Relaxed structures: P6422 TaSi2(10-10) on Cc Cu2SiSe3(010)

4 cells of TaSi2(10-10) on 3 of Cu2SiSe3(010), with [0001] along [100]; the film is strained by +1.8% and −0.9% in the plane and −0.1% along its normal. The learned potential PET-MAD placed the film on the substrate, for up to three pairs of terminations. DFT then relaxed up to 6 Å on each side of the interface, with the rest of the substrate held and the rest of the film rigid, and the same atoms of each slab alone.

The strained slab of P6422 TaSi2(10-10) alone (72 Si and 36 Ta atoms), relaxed in r2SCAN+rVV10:
108
Lattice="6.6531 0 0 -0.3295 18.9499 0 0 0 25.6" pbc="T T F"
Ta 4.756 3.339 7.224
Ta 4.674 8.076 7.224
Ta 4.592 12.814 7.224
Ta 4.509 17.551 7.224
Si 2.525 4.39 7.549
Si 2.443 9.128 7.549
Si 2.361 13.866 7.549
Si 2.278 18.603 7.549
Si 0.337 2.289 7.553
Si 0.255 7.027 7.553
Si 0.173 11.765 7.553
Si 0.09 16.502 7.553
Si 4.803 0.97 8.25
Si 4.721 5.708 8.25
Si 4.638 10.445 8.25
Si 4.556 15.183 8.25
Ta 2.566 2.131 8.983
Ta 0.306 4.552 8.984
Ta 2.484 6.869 8.983
Ta 0.223 9.29 8.984
Ta 2.401 11.606 8.983
Ta 0.141 14.027 8.984
Ta 2.319 16.344 8.983
Ta 0.059 18.765 8.984
Si 4.762 3.341 9.824
Si 4.679 8.079 9.824
Si 4.597 12.816 9.824
Si 4.515 17.554 9.824
Si 0.33 2.231 10.363
Si 2.54 4.452 10.363
Si 0.248 6.968 10.363
Si 2.457 9.189 10.363
Si 0.166 11.706 10.363
Si 2.375 13.927 10.363
Si 0.083 16.443 10.363
Si 2.293 18.664 10.363
Ta 4.802 0.973 11.084
Ta 4.72 5.71 11.084
Ta 4.638 10.447 11.084
Ta 4.555 15.185 11.084
Si 2.552 2.203 11.684
Si 0.319 4.48 11.684
Si 2.469 6.94 11.684
Si 0.236 9.218 11.684
Si 2.387 11.677 11.684
Si 0.154 13.955 11.684
Si 2.305 16.415 11.684
Si 0.072 18.693 11.684
Si 4.761 3.341 12.402
Si 4.679 8.079 12.402
Si 4.597 12.816 12.402
Si 4.514 17.554 12.402
Ta 0.348 2.16 13.119
Ta 2.521 4.522 13.121
Ta 0.266 6.898 13.119
Ta 2.439 9.259 13.121
Ta 0.184 11.636 13.119
Ta 2.357 13.997 13.121
Ta 0.101 16.373 13.119
Ta 2.274 18.734 13.121
Si 4.805 0.971 13.888
Si 4.722 5.709 13.888
Si 4.64 10.446 13.888
Si 4.558 15.184 13.888
Si 2.587 2.104 14.49
Si 0.286 4.577 14.493
Si 2.505 6.842 14.49
Si 0.203 9.314 14.493
Si 2.422 11.579 14.49
Si 0.121 14.052 14.493
Si 2.34 16.317 14.49
Si 0.038 18.789 14.493
Ta 4.76 3.34 15.149
Ta 4.678 8.078 15.149
Ta 4.595 12.815 15.149
Ta 4.513 17.553 15.149
Si 0.374 2.091 15.76
Si 2.496 4.591 15.758
Si 0.292 6.828 15.76
Si 2.414 9.328 15.758
Si 0.21 11.566 15.76
Si 2.331 14.066 15.758
Si 0.127 16.303 15.76
Si 2.249 18.803 15.758
Si 4.803 0.967 16.561
Si 4.721 5.705 16.561
Si 4.639 10.442 16.561
Si 4.556 15.18 16.561
Ta 2.57 2.205 17.188
Ta 0.304 4.475 17.192
Ta 2.487 6.943 17.188
Ta 0.222 9.213 17.192
Ta 2.405 11.68 17.188
Ta 0.14 13.95 17.192
Ta 2.323 16.418 17.188
Ta 0.057 18.688 17.192
Si 4.761 3.338 17.902
Si 4.679 8.076 17.902
Si 4.596 12.813 17.902
Si 4.514 17.551 17.902
Si 0.15 2 18.311
Si 2.734 4.679 18.316
Si 0.067 6.738 18.311
Si 2.651 9.416 18.316
Si -0.015 11.475 18.311
Si 2.569 14.154 18.316
Si -0.098 16.213 18.311
Si 2.487 18.891 18.316

The interface (48 Cu, 72 Se, 96 Si and 36 Ta atoms), relaxed in r2SCAN+rVV10:
252
Lattice="6.6531 0 0 -0.3295 18.9499 0 0 0 48" pbc="T T F"
Se 4.475 5.409 6.61
Se -0.07 11.726 6.61
Se 2.038 18.042 6.61
Se 0.068 2.44 6.768
Se 2.176 8.757 6.768
Se 4.284 15.073 6.768
Si 4.844 3.396 7.464
Si 0.299 9.713 7.464
Si 2.407 16.029 7.464
Cu 0.564 0.263 7.614
Cu 2.671 6.58 7.614
Cu 4.779 12.896 7.614
Cu 5.365 6.154 8.709
Cu 0.82 12.471 8.709
Cu 2.927 18.788 8.709
Se 3.399 2.298 8.762
Se 5.507 8.614 8.762
Se 0.962 14.931 8.762
Cu 1.105 3.074 8.855
Cu 3.213 9.391 8.855
Cu 5.321 15.707 8.855
Se 1.075 5.5 8.981
Se 3.182 11.817 8.981
Se 5.29 18.133 8.981
Cu 4.363 3.161 10.77
Se 4.387 5.552 10.824
Si 2.21 6.156 10.798
Cu 6.471 9.478 10.77
Se -0.159 11.869 10.824
Si 4.318 12.473 10.798
Cu 1.926 15.794 10.77
Se 1.949 18.186 10.824
Si -0.227 18.789 10.798
Se 0.008 2.242 10.877
Se 2.116 8.559 10.877
Se 4.224 14.876 10.877
Se 1.055 5.404 12.722
Se 3.163 11.721 12.722
Se 5.271 18.038 12.722
Se 3.349 2.386 12.791
Si 1.179 3.006 12.793
Cu 5.435 6.314 12.817
Se 5.457 8.702 12.791
Si 3.287 9.323 12.793
Cu 0.89 12.631 12.817
Se 0.912 15.019 12.791
Si 5.395 15.639 12.793
Cu 2.998 18.948 12.817
Se 0.04 2.358 14.63
Se 2.147 8.675 14.63
Se 4.255 14.992 14.63
Cu 2.163 6.3 14.665
Cu 4.271 12.616 14.665
Cu -0.275 18.933 14.665
Cu 4.435 3.141 14.781
Se 4.42 5.517 14.816
Cu -0.11 9.458 14.781
Se -0.125 11.833 14.816
Cu 1.998 15.774 14.781
Se 1.983 18.15 14.816
Cu 1.054 3.156 16.629
Cu 3.162 9.473 16.629
Cu 5.27 15.789 16.629
Se 3.327 2.246 16.724
Se 1.077 5.544 16.655
Si 5.56 6.164 16.654
Se 5.435 8.563 16.724
Se 3.184 11.861 16.655
Si 1.014 12.481 16.654
Se 0.89 14.879 16.724
Se 5.292 18.177 16.655
Si 3.122 18.797 16.654
Se 0.023 2.386 18.634
Si 4.506 3.006 18.635
Se 4.381 5.404 18.565
Se 2.131 8.702 18.634
Si -0.04 9.323 18.635
Se -0.164 11.721 18.565
Se 4.238 15.019 18.634
Si 2.068 15.639 18.635
Se 1.944 18.038 18.565
Cu 2.108 6.314 18.66
Cu 4.216 12.631 18.66
Cu -0.329 18.948 18.66
Se 3.366 2.358 20.473
Cu 5.489 6.3 20.508
Se 5.474 8.675 20.473
Cu 0.944 12.616 20.508
Se 0.929 14.992 20.473
Cu 3.052 18.933 20.508
Cu 1.109 3.141 20.624
Cu 3.217 9.458 20.624
Cu 5.324 15.774 20.624
Se 1.094 5.517 20.659
Se 3.201 11.833 20.659
Se 5.309 18.15 20.659
Cu 4.381 3.156 22.472
Se 4.403 5.544 22.498
Si 2.233 6.164 22.497
Cu -0.164 9.473 22.472
Se -0.142 11.861 22.498
Si 4.341 12.481 22.497
Cu 1.944 15.789 22.472
Se 1.966 18.177 22.498
Si -0.204 18.797 22.497
Se 0.001 2.246 22.567
Se 2.109 8.563 22.567
Se 4.217 14.879 22.567
Se 0.921 5.367 24.299
Se 3.355 2.328 24.425
Se 5.428 8.601 24.352
Se 3.132 11.701 24.376
Se 0.908 14.982 24.416
Se 5.303 18.067 24.42
Si 1.198 2.998 24.497
Si 3.286 9.291 24.502
Cu 0.866 12.604 24.537
Si 5.403 15.653 24.512
Cu 5.281 6.236 24.589
Cu 2.764 18.887 24.703
Cu 0.105 9.611 25.987
Cu 0.547 0.13 26.051
Cu 1.89 6.327 26.221
Cu 4.588 3.202 26.279
Cu 4.209 12.662 26.288
Cu 2.09 15.738 26.275
Se 0.172 2.446 26.421
Se 2.204 8.676 26.396
Se 4.348 15.025 26.424
Se 4.069 5.512 26.468
Se 6.418 11.864 26.484
Se 2.209 17.99 26.846
Se 5.54 8.973 27.935
Se 5.686 18.187 27.956
Se 3.441 2.107 28.071
Se 0.455 5.622 28.067
Se 2.927 11.731 28.063
Si 5.079 6.675 28.158
Se 0.934 14.64 28.159
Si 0.648 12.294 28.603
Cu 5.423 15.708 28.73
Si 3.511 18.69 28.738
Cu 3.24 9.327 28.857
Cu 1.202 2.529 29.082
Si 6.454 9.084 30.149
Si 3.756 16.564 30.119
Si 0.069 4.501 30.179
Si 3.957 7.088 30.158
Si 3.856 11.874 30.243
Si 6.29 18.668 30.21
Si 4.072 2.473 30.279
Si -0.157 14.158 30.309
Si 1.867 10.341 30.742
Si 2.031 1.062 30.843
Si 2.027 5.766 30.893
Si 1.84 15.368 30.917
Ta 6.314 11.718 31.219
Ta 3.925 18.919 31.446
Ta 6.46 2.204 31.469
Ta 4.151 9.405 31.512
Ta 4.078 14.146 31.523
Ta 4.312 4.659 31.574
Ta 6.379 6.9 31.561
Ta 6.195 16.452 31.552
Si 1.857 12.909 32.147
Si 2.057 3.423 32.229
Si 1.756 17.648 32.239
Si 1.932 8.15 32.257
Si 4.255 2.326 32.938
Si 6.503 4.514 32.911
Si 4.164 7.072 32.902
Si 6.364 9.263 32.891
Si 4.092 11.808 32.877
Si 6.285 14.023 32.922
Si 3.962 16.539 32.859
Si 6.171 18.763 32.905
Ta 2.057 1.054 33.602
Ta 2 5.795 33.623
Ta 1.894 10.538 33.565
Ta 1.822 15.269 33.633
Si 6.485 2.287 34.194
Si 4.24 4.57 34.203
Si 6.397 7.021 34.205
Si 4.134 9.322 34.197
Si 6.318 11.755 34.175
Si 4.061 14.05 34.198
Si 6.222 16.496 34.203
Si 3.958 18.788 34.221
Si 2.032 3.423 34.866
Si 1.942 8.177 34.864
Si 1.859 12.89 34.857
Si 1.773 17.641 34.874
Ta 4.265 2.247 35.62
Ta 6.438 4.608 35.622
Ta 4.182 6.984 35.62
Ta 6.355 9.346 35.622
Ta 4.1 11.722 35.62
Ta 6.273 14.083 35.622
Ta 4.018 16.459 35.62
Ta 6.191 18.82 35.622
Si 2.067 1.06 36.385
Si 1.985 5.797 36.385
Si 1.903 10.534 36.385
Si 1.82 15.272 36.385
Si 6.478 2.18 37.014
Si 4.224 4.674 37.016
Si 6.395 6.918 37.014
Si 4.142 9.411 37.016
Si 6.313 11.655 37.014
Si 4.059 14.149 37.016
Si 6.231 16.392 37.014
Si 3.977 18.886 37.016
Ta 2.024 3.427 37.647
Ta 1.941 8.164 37.647
Ta 1.859 12.902 37.647
Ta 1.777 17.639 37.647
Si 4.261 2.209 38.342
Si 6.439 4.642 38.341
Si 4.179 6.946 38.342
Si 6.356 9.38 38.341
Si 4.097 11.684 38.342
Si 6.274 14.117 38.341
Si 4.014 16.421 38.342
Si 6.192 18.855 38.341
Si 2.065 1.057 38.903
Si 1.983 5.795 38.903
Si 1.9 10.532 38.903
Si 1.818 15.27 38.903
Ta 6.49 2.235 39.706
Ta 4.211 4.618 39.714
Ta 6.408 6.973 39.706
Ta 4.128 9.356 39.714
Ta 6.326 11.71 39.706
Ta 4.046 14.093 39.714
Ta 6.243 16.448 39.706
Ta 3.964 18.831 39.714
Si 2.02 3.424 40.514
Si 1.937 8.161 40.514
Si 1.855 12.899 40.514
Si 1.773 17.636 40.514
Si 6.405 4.704 41.134
Si 6.323 9.441 41.134
Si 6.24 14.179 41.134
Si 6.158 18.916 41.134
Si 4.347 2.142 41.159
Si 4.265 6.879 41.159
Si 4.183 11.617 41.159
Si 4.1 16.354 41.159
Ta 2.09 1.056 41.48
Ta 2.008 5.793 41.48
Ta 1.925 10.531 41.48
Ta 1.843 15.268 41.48

The strained slab of P6422 TaSi2(10-10) alone (72 Si and 36 Ta atoms), relaxed in r2SCAN+rVV10:
108
Lattice="6.6531 0 0 -0.3295 18.9499 0 0 0 25.6" pbc="T T F"
Si 4.02 2.387 7.181
Si 0.009 4.469 7.182
Si 3.938 7.124 7.18
Si -0.074 9.207 7.181
Si 3.856 11.862 7.181
Si -0.156 13.944 7.182
Si 3.773 16.599 7.181
Si -0.238 18.682 7.181
Si 2.055 1.06 7.722
Si 1.973 5.797 7.722
Si 1.891 10.535 7.722
Si 1.808 15.272 7.722
Ta 6.451 2.181 8.363
Ta 4.23 4.675 8.364
Ta 6.369 6.919 8.363
Ta 4.148 9.412 8.364
Ta 6.286 11.656 8.363
Ta 4.065 14.15 8.364
Ta 6.204 16.394 8.363
Ta 3.983 18.887 8.364
Si 2.014 3.429 9.058
Si 1.931 8.166 9.058
Si 1.849 12.903 9.058
Si 1.766 17.641 9.058
Si 4.237 2.319 9.752
Si 6.445 4.538 9.752
Si 4.154 7.056 9.752
Si 6.362 9.276 9.752
Si 4.072 11.794 9.752
Si 6.28 14.013 9.752
Si 3.989 16.531 9.752
Si 6.197 18.751 9.752
Ta 2.055 1.06 10.468
Ta 1.973 5.797 10.468
Ta 1.89 10.535 10.468
Ta 1.808 15.272 10.468
Si 6.473 2.285 11.054
Si 4.209 4.574 11.055
Si 6.391 7.023 11.054
Si 4.126 9.311 11.055
Si 6.308 11.76 11.054
Si 4.044 14.049 11.055
Si 6.226 16.498 11.054
Si 3.962 18.786 11.055
Si 2.013 3.429 11.733
Si 1.931 8.167 11.733
Si 1.849 12.904 11.733
Si 1.766 17.642 11.733
Ta 4.254 2.249 12.481
Ta 6.427 4.611 12.483
Ta 4.171 6.987 12.481
Ta 6.344 9.348 12.483
Ta 4.089 11.724 12.481
Ta 6.262 14.085 12.483
Ta 4.007 16.462 12.481
Ta 6.18 18.823 12.483
Si 2.057 1.062 13.246
Si 1.974 5.799 13.246
Si 1.892 10.537 13.246
Si 1.809 15.274 13.246
Si 6.467 2.183 13.875
Si 4.213 4.676 13.877
Si 6.384 6.92 13.875
Si 4.131 9.414 13.877
Si 6.302 11.657 13.875
Si 4.048 14.151 13.877
Si 6.22 16.395 13.875
Si 3.966 18.889 13.877
Ta 2.013 3.429 14.508
Ta 1.931 8.167 14.508
Ta 1.848 12.904 14.508
Ta 1.766 17.642 14.508
Si 4.251 2.211 15.204
Si 6.428 4.644 15.202
Si 4.168 6.949 15.204
Si 6.346 9.382 15.202
Si 4.086 11.686 15.204
Si 6.263 14.12 15.202
Si 4.003 16.424 15.204
Si 6.181 18.857 15.202
Si 2.054 1.06 15.765
Si 1.972 5.797 15.765
Si 1.889 10.534 15.765
Si 1.807 15.272 15.765
Ta 6.48 2.238 16.567
Ta 4.2 4.621 16.576
Ta 6.397 6.975 16.567
Ta 4.117 9.358 16.576
Ta 6.315 11.713 16.567
Ta 4.035 14.096 16.576
Ta 6.233 16.45 16.567
Ta 3.953 18.833 16.576
Si 2.009 3.426 17.376
Si 1.927 8.164 17.376
Si 1.844 12.901 17.376
Si 1.762 17.639 17.376
Si 4.337 2.144 18.02
Si 6.394 4.706 17.995
Si 4.254 6.881 18.02
Si 6.312 9.443 17.995
Si 4.172 11.619 18.02
Si 6.229 14.181 17.995
Si 4.089 16.357 18.02
Si 6.147 18.918 17.995
Ta 2.079 1.058 18.342
Ta 1.997 5.795 18.342
Ta 1.914 10.533 18.342
Ta 1.832 15.27 18.342
